Relaxed point defects in In4S3Se3 (I41md)

Each is one defect in a periodic cell, named by the atoms that it adds and removes. Nearby atoms may have rearranged, and its site needn't be the most stable one. Unless it was free, the lattice is the bulk crystal's, which may come from another functional.

One interstitial Ag atom (AgIn32S24Se24), relaxed in r2SCAN with the lattice free:
81
Lattice="7.9518 7.9506 0 7.9693 -7.9681 0 -11.954 11.9522 -16.6603" pbc="T T T"
In -7.967 8.016 -15.266
In -0.008 8.006 -15.266
S -3.985 5.818 -14.229
S 3.97 10.108 -14.203
S -3.991 10.204 -14.229
S -3.993 13.864 -14.203
In -2.19 4.019 -14.062
In -5.786 12.003 -14.062
In -2.199 12.004 -14.06
In 2.176 11.968 -14.06
Se 0.004 5.814 -13.89
Se -7.979 10.208 -13.89
Se -0.005 10.199 -13.891
Se -0.019 13.774 -13.891
Ag 3.973 8.002 -12.629
Se -1.845 4.019 -11.307
Se 1.838 4.034 -11.307
Se -1.854 11.994 -11.306
Se 1.83 11.978 -11.306
In -0.005 1.868 -11.167
In -0.002 6.186 -11.167
In 0 9.827 -11.169
In -0.023 14.146 -11.169
S 1.876 8.005 -11.055
S 6.07 7.999 -11.055
S -6.167 8.014 -11.036
S -1.808 8.008 -11.036
In -3.983 4.031 -9.819
In 3.976 4.023 -9.819
In 2.054 0.043 -8.479
In -2.061 8.01 -8.479
Se -0.017 1.919 -8.444
S 3.98 1.928 -8.435
S -3.986 6.126 -8.435
Se 0.011 6.134 -8.444
S 3.971 6.117 -8.417
Se 7.934 6.124 -8.446
In 2.066 8.006 -8.444
In 5.879 7.998 -8.444
Se 0.011 9.88 -8.446
S 3.975 9.887 -8.417
In -0.003 4.027 -6.927
In 7.957 4.018 -6.928
S 2.146 0.04 -5.918
S 5.817 0.045 -5.918
S 2.14 8.008 -5.885
S 5.806 7.996 -5.885
In 3.986 -1.726 -5.741
In 3.977 1.811 -5.741
In 3.966 6.231 -5.713
In 3.98 9.773 -5.713
Se -2.197 4.034 -5.559
Se 2.191 4.019 -5.559
Se 5.753 4.018 -5.575
Se 10.162 4.018 -5.575
Se 3.989 -2.1 -2.975
Se 3.974 2.185 -2.975
Se 11.942 2.186 -2.961
Se 3.973 5.85 -2.961
In 6.163 4.011 -2.854
In 9.752 4.025 -2.854
In 6.174 -3.937 -2.825
In 1.789 4.022 -2.825
S 7.968 -2.093 -2.686
S -0.005 2.179 -2.686
S 7.963 2.174 -2.719
S 7.952 5.862 -2.719
In 3.982 0.043 -1.499
In 11.942 0.034 -1.498
In 7.962 1.976 -0.172
In 7.953 6.06 -0.172
In 7.967 -6.01 -0.139
Se 6.094 -3.94 -0.086
Se 9.839 -3.943 -0.086
In 7.965 -1.873 -0.139
S 1.882 0.024 -0.076
S 14.04 0.007 -0.074
S 6.081 0.061 -0.076
S 9.844 0.061 -0.074
Se 6.08 4.016 -0.107
Se 9.835 4.02 -0.107
